Relaxed structures from a DFT study of Li on Zn's site next to Sn on In's site in InGaZnO4 (P2/m)

They can include metastable forms and reference structures, such as a clean host or a free molecule. Learned potentials proposed many of the starting structures, and made any amorphous part.

A periodic cell (Ga24In23LiO96SnZn23), relaxed in DD-r2SCAN (24.7% exact exchange):
168
Lattice="-9.4467 3.2725 -8.5453 -1.9887 -9.8174 8.5453 -7.7065 6.545 8.5453" pbc="T T T"
O -11.394 4.918 -5.385
O -8.55 3.279 -5.265
In -10.446 -0.002 -4.347
In -7.583 1.631 -4.285
In -10.447 3.268 -4.284
O -6.603 -0.004 -3.273
O -12.332 3.277 -3.271
O -9.503 -1.628 -3.167
O -9.5 1.626 -3.173
Zn -12.364 -0.001 -1.317
Zn -6.65 0.003 -1.297
Ga -9.498 1.633 -1.251
Zn -12.372 3.272 -1.304
Zn -6.652 3.268 -1.308
Zn -12.375 6.546 -1.301
Ga -9.501 -1.63 -1.241
Ga -3.776 1.62 -1.225
Ga -9.502 4.908 -1.235
Ga -15.234 8.161 -1.212
O -4.679 -0.016 -1.055
O -10.398 -3.267 -1.029
O -10.4 0.005 -1.015
O -10.4 3.266 -1.033
O -7.673 -1.628 -0.918
O -13.382 1.633 -0.911
O -7.672 1.64 -0.916
O -13.381 4.906 -0.902
O -9.486 -4.907 0.917
O -9.487 -1.633 0.934
O -3.791 -1.638 0.939
O -9.486 1.645 0.947
O -3.77 1.63 0.917
O -9.496 4.907 0.904
O -15.198 8.195 0.938
O -12.473 -3.277 1.023
O -6.755 -3.267 1.026
O -12.467 -0.005 1.041
O -6.756 0.012 1.04
O -1.027 0.01 1.048
O -15.191 4.895 0.953
O -12.458 3.267 1.052
O -6.76 3.28 1.055
O -12.458 6.547 1.053
Ga -7.654 -4.905 1.224
Ga -1.932 -1.653 1.18
Ga -13.372 -1.639 1.223
Ga -7.657 -1.63 1.229
Ga -13.369 1.631 1.226
Ga -13.364 4.906 1.231
Zn -16.236 6.543 1.242
Zn -10.503 -6.542 1.308
Zn -10.502 -3.27 1.299
Zn -4.792 -3.272 1.32
Zn -10.499 0.004 1.304
Zn -4.788 -0.003 1.317
Ga -7.661 1.642 1.251
Zn -10.501 3.272 1.289
O -1.953 -1.616 3.147
O -7.654 -4.907 3.155
O -13.375 -1.637 3.156
O -7.652 -1.632 3.162
O -13.364 1.642 3.162
O -7.661 1.649 3.189
O -13.343 4.906 3.175
O -7.762 4.912 3.182
O -13.352 8.174 3.159
O -10.543 -3.268 3.274
O -4.832 -3.277 3.289
O -10.533 0.026 3.285
O -4.832 0.004 3.287
O -16.257 3.262 3.282
O -4.849 3.276 3.288
O -10.503 3.357 3.293
O -10.486 6.446 3.299
O -16.237 6.544 3.258
In -6.713 -6.544 4.272
In -9.572 -4.908 4.271
In -3.848 -4.915 4.269
In -12.431 -3.272 4.274
In -6.712 -3.273 4.282
In -15.29 -1.638 4.273
In -9.569 -1.63 4.267
In -3.849 -1.638 4.27
In -12.428 0 4.272
In -6.711 -0.004 4.293
In -15.29 1.636 4.279
In -9.562 1.645 4.318
In -3.86 1.638 4.281
In -12.433 3.269 4.283
In -6.723 3.266 4.332
In -15.294 4.912 4.264
Sn -9.563 4.89 4.306
In -12.43 6.543 4.276
O -8.599 -6.55 5.266
O -2.886 -6.563 5.28
O -14.322 -3.269 5.272
O -8.604 -3.272 5.27
O -2.871 -3.277 5.26
O -14.318 0.001 5.269
O -8.6 -0.002 5.287
O -14.316 3.282 5.272
O -8.649 3.355 5.269
O -5.758 -8.203 5.375
O -11.49 -4.909 5.387
O -5.769 -4.917 5.393
O -11.484 -1.634 5.385
O -5.767 -1.641 5.401
O -17.217 1.633 5.391
O -5.771 1.633 5.405
O -11.48 1.65 5.38
O -11.379 4.91 5.377
Zn -8.642 -3.269 7.24
Zn -14.355 0 7.247
Zn -2.923 -6.551 7.254
Ga -5.772 -4.917 7.322
Ga -11.485 -1.63 7.314
Ga -5.771 -1.636 7.33
Zn -8.647 0.027 7.267
Ga -17.208 1.634 7.325
Ga -11.463 1.648 7.33
Ga -5.781 1.652 7.343
Zn -14.355 3.28 7.252
Li -8.647 3.275 7.266
Zn -8.645 6.498 7.286
Ga -11.451 4.899 7.36
O -6.673 -6.56 7.508
O -12.391 -3.267 7.513
O -6.677 -3.278 7.525
O -18.112 -0.002 7.501
O -12.384 0.004 7.509
O -6.67 -0.001 7.532
O -12.387 3.282 7.483
O -6.661 3.269 7.536
O -3.934 -8.197 7.609
O -9.655 -4.911 7.626
O -3.939 -4.907 7.626
O -15.377 -1.636 7.627
O -9.658 -1.641 7.64
O -15.374 1.639 7.618
O -9.657 1.636 7.659
O -9.65 4.896 7.684
O -5.76 -4.922 9.468
O -11.482 -1.642 9.491
O -5.754 -1.647 9.475
O -11.497 1.645 9.477
O -8.75 -3.288 9.607
O -14.457 0.004 9.575
O -8.741 -0.021 9.604
Ga -9.643 1.642 9.715
O -8.742 3.264 9.675
Ga -3.926 -8.186 9.778
Ga -9.66 -4.912 9.76
Zn -12.489 -3.278 9.835
Zn -6.774 -3.281 9.845
Ga -15.36 -1.633 9.768
Ga -9.649 -1.644 9.781
Zn -12.49 0.007 9.846
Zn -6.775 -0.006 9.85
Zn -6.777 -6.554 9.859
O -9.659 -1.665 11.727
O -9.662 1.607 11.694
O -6.819 -3.277 11.822
O -12.531 -0.02 11.825
In -8.696 -3.273 12.831
In -11.559 -1.64 12.828
In -8.706 0.005 12.811
O -10.634 -3.358 13.816
O -7.769 -4.903 13.929

A periodic cell (Ga24In23LiO96SnZn23), relaxed in r2SCAN:
168
Lattice="-9.5138 3.2959 -8.5977 -2.0024 -9.8877 8.5977 -7.7605 6.5918 8.5977" pbc="T T T"
O -11.475 4.953 -5.421
O -8.61 3.301 -5.304
In -10.519 -0.003 -4.371
In -7.636 1.643 -4.309
In -10.521 3.292 -4.309
O -6.651 -0.004 -3.286
O -12.42 3.3 -3.284
O -9.57 -1.639 -3.183
O -9.567 1.638 -3.187
Zn -12.453 0 -1.321
Zn -6.697 0.003 -1.301
Ga -9.566 1.645 -1.252
Zn -12.461 3.296 -1.309
Zn -6.699 3.292 -1.313
Zn -12.463 6.593 -1.307
Ga -9.569 -1.642 -1.243
Ga -3.804 1.631 -1.228
Ga -9.57 4.944 -1.239
Ga -15.341 8.217 -1.216
O -4.718 -0.017 -1.056
O -10.477 -3.291 -1.03
O -10.479 0.005 -1.016
O -10.48 3.29 -1.034
O -7.723 -1.641 -0.92
O -13.474 1.646 -0.914
O -7.723 1.652 -0.918
O -13.472 4.942 -0.905
O -9.556 -4.943 0.92
O -3.82 -1.65 0.943
O -9.557 -1.645 0.936
O -3.8 1.641 0.92
O -9.556 1.657 0.947
O -9.566 4.942 0.907
O -15.309 8.253 0.941
O -12.555 -3.301 1.024
O -6.797 -3.291 1.027
O -12.55 -0.004 1.041
O -6.798 0.012 1.04
O -1.029 0.008 1.05
O -15.301 4.931 0.956
O -12.541 3.29 1.053
O -6.802 3.304 1.056
O -12.541 6.593 1.055
Ga -7.707 -4.941 1.227
Ga -13.465 -1.651 1.227
Ga -1.945 -1.665 1.187
Ga -7.71 -1.642 1.232
Ga -13.462 1.643 1.229
Ga -13.457 4.941 1.235
Zn -16.351 6.59 1.249
Zn -10.576 -6.59 1.314
Zn -10.575 -3.294 1.303
Zn -4.825 -3.296 1.325
Zn -10.573 0.003 1.309
Zn -4.821 -0.003 1.322
Ga -7.714 1.654 1.253
Zn -10.574 3.295 1.292
O -7.709 -4.942 3.172
O -13.469 -1.648 3.171
O -7.706 -1.644 3.178
O -1.967 -1.628 3.165
O -13.46 1.654 3.178
O -7.716 1.66 3.203
O -13.44 4.941 3.191
O -7.812 4.947 3.197
O -13.447 8.233 3.175
O -10.617 -3.292 3.287
O -4.865 -3.3 3.303
O -10.607 0.026 3.297
O -4.865 0.004 3.3
O -16.372 3.286 3.295
O -4.882 3.299 3.3
O -10.579 3.378 3.305
O -10.561 6.495 3.311
O -16.352 6.591 3.271
In -6.76 -6.591 4.298
In -3.875 -4.951 4.297
In -9.639 -4.943 4.297
In -12.519 -3.295 4.299
In -6.76 -3.297 4.309
In -15.398 -1.649 4.298
In -9.637 -1.641 4.293
In -3.876 -1.649 4.298
In -12.515 0 4.298
In -6.759 -0.003 4.319
In -15.397 1.648 4.305
In -3.887 1.65 4.306
In -9.629 1.656 4.343
In -12.522 3.292 4.31
In -15.401 4.947 4.291
Sn -9.629 4.925 4.331
In -12.518 6.59 4.303
In -6.77 3.29 4.355
O -8.66 -6.597 5.305
O -2.906 -6.61 5.32
O -14.423 -3.293 5.311
O -8.665 -3.295 5.309
O -2.891 -3.3 5.3
O -14.419 0.001 5.308
O -8.661 -0.002 5.326
O -14.418 3.305 5.312
O -8.709 3.377 5.31
O -5.798 -8.261 5.412
O -5.81 -4.952 5.43
O -11.57 -4.944 5.423
O -5.808 -1.652 5.438
O -11.564 -1.646 5.421
O -17.337 1.645 5.427
O -5.811 1.645 5.441
O -11.561 1.661 5.416
O -11.462 4.945 5.414
Zn -2.944 -6.598 7.302
Zn -8.704 -3.292 7.287
Zn -14.457 -0.001 7.294
Zn -8.71 0.029 7.314
Zn -14.455 3.303 7.3
Li -8.706 3.299 7.316
Zn -8.708 6.544 7.335
Ga -5.814 -4.952 7.372
Ga -11.567 -1.641 7.363
Ga -5.814 -1.646 7.379
Ga -17.331 1.645 7.374
Ga -11.544 1.659 7.379
Ga -5.822 1.666 7.392
Ga -11.532 4.935 7.409
O -12.478 3.305 7.533
O -6.725 -6.607 7.56
O -12.483 -3.29 7.564
O -6.73 -3.301 7.577
O -18.245 -0.004 7.551
O -12.477 0.004 7.56
O -6.723 0.002 7.583
O -6.716 3.293 7.586
O -3.958 -8.256 7.66
O -9.72 -4.945 7.675
O -3.963 -4.941 7.675
O -9.723 -1.653 7.69
O -15.482 -1.648 7.677
O -9.722 1.65 7.705
O -15.479 1.65 7.669
O -9.716 4.929 7.73
O -5.803 -4.957 9.523
O -11.566 -1.653 9.546
O -5.797 -1.658 9.53
O -11.58 1.657 9.532
O -14.553 0.004 9.629
O -8.805 -3.311 9.661
O -8.797 -0.02 9.658
O -8.798 3.288 9.729
Ga -3.952 -8.245 9.834
Ga -9.726 -4.947 9.815
Ga -9.715 -1.655 9.837
Ga -15.467 -1.644 9.824
Ga -9.71 1.654 9.774
Zn -6.824 -6.601 9.916
Zn -12.576 -3.301 9.891
Zn -6.821 -3.304 9.902
Zn -12.577 0.007 9.904
Zn -6.822 -0.005 9.907
O -9.727 -1.676 11.795
O -9.731 1.619 11.763
O -6.866 -3.3 11.887
O -12.619 -0.02 11.891
In -8.756 -3.296 12.91
In -11.64 -1.651 12.907
In -8.766 0.004 12.891
O -10.707 -3.38 13.909
O -7.821 -4.938 14.018

A periodic cell (Ga24In23LiO96SnZn23, charge +2, net moment 2 μB), relaxed in HSEsol:
168
Lattice="-9.4319 3.2695 -8.5301 -1.9852 -9.8084 8.5301 -7.6937 6.5389 8.5301" pbc="T T T"
O -11.352 4.869 -5.39
O -8.561 3.26 -5.28
In -7.574 1.642 -4.263
In -10.425 -0.018 -4.182
In -10.412 3.285 -4.191
O -6.597 0 -3.286
O -12.325 3.286 -3.244
O -9.474 -1.656 -3.142
O -9.467 1.636 -3.128
Zn -12.354 -0.016 -1.274
Zn -6.659 0.007 -1.322
Zn -12.335 3.253 -1.279
Zn -6.641 3.273 -1.318
Zn -12.333 6.539 -1.314
Ga -9.486 -1.631 -1.209
Ga -9.48 1.636 -1.202
Ga -3.788 1.631 -1.232
Ga -9.475 4.915 -1.215
Ga -15.144 8.256 -1.226
O -10.398 -3.257 -1.007
O -10.39 0 -1.038
O -4.705 -0.007 -1.022
O -10.382 3.279 -1.03
O -7.652 -1.622 -0.906
O -13.362 1.628 -0.905
O -7.64 1.639 -0.9
O -13.342 4.894 -0.908
O -3.645 -1.639 0.818
O -15.224 4.961 0.842
O -15.208 8.131 0.838
O -9.474 -4.909 0.925
O -9.477 -1.622 0.934
O -1.053 -0.058 0.946
O -9.482 1.634 0.898
O -3.769 1.62 0.912
O -9.481 4.903 0.931
O -12.447 -3.287 1.038
O -6.728 -3.25 1.038
O -12.435 -0.008 1.045
O -12.45 3.272 1.046
O -12.444 6.544 1.016
O -6.728 0.005 1.07
O -6.745 3.258 1.08
Ga -7.636 -4.892 1.22
Ga -13.352 -1.649 1.219
Ga -7.644 -1.625 1.235
Ga -13.346 1.625 1.227
Ga -7.649 1.631 1.201
Ga -13.358 4.918 1.195
Zn -10.487 -6.54 1.29
Zn -10.487 -3.27 1.292
Zn -4.766 -3.249 1.298
Zn -10.484 0.006 1.302
Zn -4.758 -0.019 1.284
Zn -10.486 3.269 1.277
Ga -1.903 -1.637 1.433
Zn -16.237 6.55 1.363
O -7.638 -4.897 3.148
O -13.371 4.901 3.121
O -13.378 8.182 3.122
O -13.34 -1.632 3.155
O -7.659 -1.621 3.176
O -13.337 1.625 3.164
O -7.751 1.622 3.175
O -7.654 4.9 3.169
O -10.52 -3.253 3.264
O -4.805 -3.231 3.263
O -1.935 -1.629 3.262
O -4.81 -0.018 3.262
O -10.472 0.095 3.299
O -10.481 3.184 3.278
O -16.218 3.277 3.256
O -4.829 3.257 3.276
O -16.252 6.542 3.285
O -10.52 6.524 3.262
In -9.551 -4.899 4.239
In -3.844 -4.9 4.233
In -12.405 -3.272 4.249
In -3.837 1.629 4.24
In -12.425 3.267 4.23
In -6.718 3.268 4.24
In -12.421 6.549 4.217
In -6.703 -6.535 4.259
In -6.7 -3.275 4.266
In -15.258 -1.643 4.26
In -9.555 -1.638 4.28
In -3.867 -1.635 4.347
In -12.412 -0.004 4.273
In -6.701 -0.01 4.253
In -15.272 1.632 4.265
Sn -9.55 1.647 4.305
In -15.267 4.9 4.278
In -9.551 4.895 4.258
O -8.593 -6.533 5.248
O -2.874 -6.533 5.244
O -14.293 -3.279 5.249
O -8.587 -3.267 5.264
O -2.896 -3.288 5.289
O -14.296 0.002 5.262
O -8.623 0.08 5.263
O -8.617 3.195 5.264
O -14.285 3.264 5.257
O -11.484 4.89 5.335
O -5.773 -8.187 5.369
O -11.45 -4.888 5.382
O -5.752 -4.904 5.373
O -11.457 -1.619 5.364
O -5.784 -1.629 5.396
O -17.183 1.645 5.37
O -11.368 1.649 5.365
O -5.783 1.634 5.378
Zn -2.921 -6.529 7.21
Zn -8.627 -3.276 7.234
Zn -14.312 0.028 7.233
Li -8.678 3.187 7.235
Zn -14.353 3.276 7.227
Zn -8.604 6.587 7.235
Ga -5.763 -4.916 7.304
Ga -5.768 -1.666 7.331
Ga -11.459 -1.622 7.308
Zn -8.642 0.022 7.264
Ga -5.721 1.544 7.285
Ga -11.439 1.641 7.338
Ga -17.174 1.67 7.299
Ga -11.559 4.894 7.255
O -9.664 4.879 7.325
O -6.625 3.262 7.413
O -6.675 -6.546 7.506
O -12.364 -3.26 7.499
O -6.67 -3.289 7.518
O -18.077 0.035 7.505
O -12.36 0.019 7.474
O -6.675 -0.032 7.508
O -12.395 3.257 7.488
O -3.937 -8.165 7.609
O -9.63 -4.914 7.638
O -3.934 -4.914 7.637
O -15.314 -1.62 7.607
O -9.625 -1.634 7.605
O -15.348 1.648 7.617
O -9.633 1.632 7.662
O -11.459 -1.62 9.432
O -5.756 -4.915 9.464
O -5.75 -1.638 9.462
O -14.432 0.007 9.545
O -11.474 1.654 9.46
O -8.72 3.348 9.492
O -8.727 -3.271 9.572
O -8.718 0.002 9.58
Ga -3.921 -8.185 9.741
Ga -15.331 -1.631 9.729
Ga -9.62 1.662 9.697
Zn -6.764 -6.548 9.825
Ga -9.628 -4.906 9.752
Zn -12.463 -3.256 9.818
Zn -6.766 -3.281 9.837
Ga -9.627 -1.633 9.752
Zn -12.47 0.01 9.83
Zn -6.766 0.001 9.823
O -9.641 -1.643 11.686
O -9.611 1.677 11.653
O -6.809 -3.286 11.815
O -12.515 -0.004 11.795
In -8.694 -3.263 12.796
In -11.549 -1.635 12.796
In -8.692 0.008 12.754
O -10.583 -3.288 13.805
O -7.772 -4.932 13.934

A periodic cell (Ga24In23LiO96SnZn23, charge +1, net moment 1 μB), relaxed in HSEsol:
168
Lattice="-9.4319 3.2695 -8.5301 -1.9852 -9.8084 8.5301 -7.6937 6.5389 8.5301" pbc="T T T"
O -11.373 4.91 -5.377
O -8.526 3.255 -5.273
In -10.439 0 -4.287
In -10.427 3.263 -4.289
In -7.571 1.636 -4.237
O -6.589 -0.002 -3.258
O -12.313 3.27 -3.275
O -9.492 -1.63 -3.155
O -9.486 1.632 -3.157
Zn -12.349 -0.005 -1.305
Zn -6.639 0.006 -1.281
Zn -12.33 3.244 -1.315
Zn -6.64 3.269 -1.308
Zn -12.339 6.536 -1.306
Ga -9.489 -1.622 -1.221
Ga -9.483 1.633 -1.228
Ga -3.777 1.621 -1.229
Ga -9.485 4.901 -1.237
Ga -15.154 8.258 -1.232
O -4.679 -0.011 -1.051
O -10.395 -3.254 -1.023
O -10.392 0.009 -1.019
O -10.386 3.265 -1.024
O -7.657 -1.625 -0.917
O -13.358 1.632 -0.899
O -7.652 1.644 -0.906
O -13.326 4.884 -0.901
O -15.209 8.134 0.843
O -9.477 -4.908 0.91
O -9.477 -1.629 0.923
O -3.785 -1.633 0.941
O -9.479 1.642 0.935
O -3.768 1.627 0.914
O -15.196 4.945 0.863
O -9.487 4.901 0.902
O -12.448 -3.274 1.02
O -6.742 -3.263 1.019
O -12.442 -0.006 1.039
O -6.74 0.01 1.038
O -1.019 0.011 1.033
O -12.438 6.54 1.036
O -12.443 3.267 1.063
O -6.747 3.278 1.073
Ga -7.644 -4.898 1.22
Ga -13.35 -1.639 1.219
Ga -7.645 -1.629 1.228
Ga -1.927 -1.645 1.174
Ga -13.347 1.625 1.226
Ga -7.65 1.639 1.239
Ga -13.34 4.906 1.224
Zn -10.489 -6.536 1.297
Zn -10.487 -3.267 1.295
Zn -4.785 -3.266 1.314
Zn -10.484 0.003 1.313
Zn -4.78 0.001 1.318
Zn -10.485 3.271 1.291
Zn -16.223 6.538 1.361
O -7.644 -4.902 3.148
O -1.937 -1.632 3.134
O -13.364 8.163 3.134
O -13.351 -1.637 3.153
O -7.643 -1.632 3.159
O -13.345 1.638 3.16
O -7.657 1.64 3.183
O -13.353 4.906 3.156
O -7.751 4.915 3.177
O -10.525 -3.267 3.264
O -4.826 -3.269 3.279
O -10.513 0.027 3.285
O -4.833 0.019 3.291
O -16.22 3.279 3.263
O -4.838 3.272 3.281
O -10.479 3.351 3.294
O -10.476 6.443 3.289
O -16.214 6.537 3.287
In -6.705 -6.536 4.252
In -9.556 -4.904 4.252
In -3.846 -4.907 4.252
In -12.407 -3.271 4.264
In -6.704 -3.272 4.275
In -15.257 -1.638 4.256
In -9.556 -1.631 4.262
In -3.845 -1.636 4.253
In -12.406 -0.001 4.266
In -6.71 -0.009 4.282
In -15.266 1.636 4.263
In -9.549 1.642 4.324
In -3.846 1.639 4.266
In -12.416 3.265 4.267
In -6.722 3.269 4.255
In -15.27 4.902 4.302
Sn -9.55 4.89 4.305
In -12.417 6.539 4.257
O -8.583 -6.536 5.257
O -2.88 -6.549 5.258
O -14.302 -3.269 5.262
O -8.592 -3.271 5.26
O -2.882 -3.271 5.258
O -14.301 0 5.257
O -8.584 -0.002 5.284
O -14.29 3.271 5.268
O -8.614 3.355 5.278
O -5.759 -8.192 5.353
O -11.467 -4.914 5.369
O -5.76 -4.916 5.377
O -11.466 -1.634 5.377
O -5.756 -1.637 5.39
O -17.187 1.642 5.368
O -11.464 1.652 5.371
O -5.783 1.661 5.419
O -11.373 4.906 5.36
Zn -2.923 -6.539 7.229
Zn -8.631 -3.271 7.222
Zn -14.314 0.022 7.226
Zn -14.33 3.28 7.246
Ga -5.763 -4.92 7.306
Ga -5.76 -1.664 7.315
Ga -11.467 -1.63 7.305
Zn -8.645 0.018 7.253
Ga -5.714 1.548 7.321
Ga -11.451 1.648 7.318
Ga -17.179 1.665 7.304
Li -8.736 3.275 7.263
Ga -11.447 4.902 7.345
Zn -8.647 6.507 7.267
O -6.627 3.268 7.44
O -6.67 -6.555 7.502
O -12.37 -3.269 7.498
O -6.674 -3.287 7.515
O -18.093 0.032 7.482
O -12.366 0.006 7.502
O -6.667 -0.033 7.526
O -12.371 3.283 7.476
O -3.93 -8.18 7.593
O -9.636 -4.909 7.622
O -3.932 -4.903 7.618
O -15.322 -1.624 7.612
O -9.638 -1.646 7.634
O -15.347 1.641 7.607
O -9.642 1.63 7.641
O -9.643 4.903 7.661
O -5.754 -4.917 9.453
O -11.471 -1.64 9.464
O -5.751 -1.644 9.464
O -11.478 1.648 9.456
O -8.73 -3.284 9.594
O -14.442 0.001 9.555
O -8.721 -0.016 9.581
O -8.69 3.266 9.584
Ga -9.645 -4.905 9.731
Ga -15.336 -1.637 9.739
Ga -9.624 1.642 9.695
Ga -3.919 -8.174 9.753
Zn -6.763 -6.548 9.831
Zn -12.465 -3.275 9.816
Zn -6.765 -3.282 9.83
Ga -9.634 -1.643 9.754
Zn -12.472 0.009 9.82
Zn -6.766 -0.007 9.826
O -9.647 -1.655 11.7
O -9.635 1.632 11.664
O -6.816 -3.283 11.808
O -12.515 -0.017 11.793
In -8.69 -3.259 12.801
In -11.546 -1.631 12.798
In -8.692 0.013 12.771
O -10.617 -3.345 13.791
O -7.772 -4.916 13.92

A periodic cell (Ga24In23LiO96SnZn23), relaxed in HSEsol:
168
Lattice="-9.4319 3.2695 -8.5301 -1.9852 -9.8084 8.5301 -7.6937 6.5389 8.5301" pbc="T T T"
O -11.376 4.914 -5.374
O -8.536 3.275 -5.256
In -10.429 -0.002 -4.338
In -7.571 1.629 -4.276
In -10.43 3.265 -4.275
O -6.594 -0.004 -3.266
O -12.313 3.274 -3.264
O -9.488 -1.626 -3.162
O -9.484 1.625 -3.167
Zn -12.345 0 -1.315
Zn -6.64 0.003 -1.295
Zn -12.353 3.269 -1.302
Zn -6.642 3.265 -1.306
Zn -12.356 6.539 -1.299
Ga -9.487 -1.629 -1.236
Ga -9.484 1.632 -1.244
Ga -3.772 1.618 -1.22
Ga -9.488 4.904 -1.231
Ga -15.209 8.153 -1.208
O -4.677 -0.016 -1.052
O -10.387 -3.264 -1.026
O -10.388 0.005 -1.012
O -10.389 3.264 -1.03
O -7.656 -1.627 -0.912
O -13.356 1.632 -0.905
O -7.655 1.638 -0.91
O -13.355 4.902 -0.896
O -9.475 -4.903 0.911
O -9.476 -1.632 0.926
O -3.789 -1.637 0.934
O -9.475 1.643 0.938
O -3.769 1.628 0.911
O -15.17 4.89 0.947
O -9.484 4.902 0.9
O -15.178 8.188 0.932
O -12.448 -3.274 1.021
O -6.739 -3.264 1.023
O -12.443 -0.004 1.038
O -6.74 0.011 1.036
O -1.021 0.009 1.045
O -12.434 3.264 1.049
O -6.744 3.277 1.052
O -12.434 6.541 1.051
Ga -7.641 -4.901 1.22
Ga -1.928 -1.651 1.178
Ga -13.35 -1.637 1.219
Ga -7.644 -1.629 1.225
Ga -13.346 1.629 1.222
Ga -7.647 1.641 1.245
Ga -13.341 4.901 1.227
Zn -16.209 6.537 1.24
Zn -10.485 -6.536 1.307
Zn -10.484 -3.267 1.297
Zn -4.783 -3.269 1.318
Zn -10.482 0.003 1.303
Zn -4.78 -0.003 1.315
Zn -10.483 3.269 1.287
O -1.95 -1.615 3.144
O -7.643 -4.902 3.151
O -13.354 -1.635 3.151
O -7.641 -1.631 3.157
O -13.344 1.64 3.157
O -7.65 1.647 3.183
O -13.324 4.902 3.17
O -7.747 4.908 3.176
O -13.332 8.167 3.155
O -10.525 -3.265 3.267
O -4.823 -3.274 3.283
O -10.516 0.026 3.278
O -4.823 0.004 3.28
O -16.23 3.26 3.276
O -4.84 3.273 3.281
O -10.487 3.351 3.285
O -10.47 6.443 3.291
O -16.211 6.538 3.251
In -6.702 -6.538 4.265
In -9.556 -4.903 4.263
In -3.842 -4.911 4.262
In -12.411 -3.269 4.266
In -6.702 -3.27 4.274
In -15.265 -1.636 4.265
In -9.554 -1.628 4.26
In -3.843 -1.636 4.263
In -12.407 0 4.264
In -6.7 -0.004 4.284
In -15.265 1.635 4.272
In -9.546 1.643 4.31
In -3.853 1.636 4.273
In -12.414 3.265 4.275
In -6.712 3.263 4.323
In -15.269 4.908 4.257
Sn -9.547 4.886 4.298
In -12.411 6.537 4.269
O -2.881 -6.557 5.271
O -8.586 -6.544 5.258
O -14.299 -3.266 5.264
O -8.591 -3.269 5.262
O -2.867 -3.274 5.251
O -14.296 0.001 5.26
O -8.586 -0.002 5.278
O -14.294 3.278 5.264
O -8.634 3.35 5.262
O -5.747 -8.195 5.365
O -11.47 -4.904 5.376
O -5.759 -4.913 5.382
O -11.464 -1.633 5.375
O -5.757 -1.639 5.39
O -17.187 1.632 5.38
O -11.461 1.648 5.369
O -5.761 1.631 5.394
O -11.363 4.905 5.367
Zn -2.919 -6.545 7.241
Zn -8.629 -3.266 7.226
Zn -14.333 0 7.234
Zn -14.332 3.276 7.239
Ga -5.763 -4.912 7.311
Ga -11.468 -1.628 7.304
Ga -5.763 -1.633 7.319
Zn -8.634 0.027 7.254
Ga -17.182 1.632 7.314
Ga -11.445 1.646 7.319
Ga -5.772 1.651 7.332
Li -8.631 3.272 7.253
Ga -11.434 4.895 7.348
Zn -8.633 6.492 7.274
O -6.666 -6.554 7.496
O -12.375 -3.264 7.502
O -6.671 -3.275 7.513
O -18.087 -0.003 7.488
O -12.369 0.005 7.497
O -6.664 0 7.519
O -12.371 3.278 7.47
O -6.655 3.266 7.524
O -3.923 -8.189 7.601
O -9.635 -4.906 7.616
O -3.928 -4.902 7.617
O -15.347 -1.635 7.618
O -9.638 -1.64 7.631
O -15.345 1.637 7.61
O -9.638 1.634 7.647
O -9.632 4.891 7.67
O -5.754 -4.917 9.447
O -11.467 -1.64 9.468
O -5.749 -1.645 9.454
O -11.482 1.643 9.456
O -8.73 -3.284 9.589
O -14.429 0.004 9.557
O -8.722 -0.02 9.587
Ga -9.642 -4.907 9.741
Ga -15.334 -1.631 9.749
Ga -9.626 1.64 9.698
O -8.723 3.262 9.658
Ga -3.918 -8.179 9.758
Zn -6.765 -6.548 9.842
Zn -12.468 -3.274 9.817
Zn -6.762 -3.278 9.828
Ga -9.631 -1.642 9.761
Zn -12.469 0.007 9.829
Zn -6.763 -0.006 9.832
O -9.644 -1.663 11.707
O -9.647 1.606 11.675
O -6.807 -3.274 11.8
O -12.51 -0.02 11.803
In -8.681 -3.27 12.808
In -11.54 -1.638 12.806
In -8.691 0.005 12.789
O -10.615 -3.352 13.794
O -7.754 -4.898 13.903
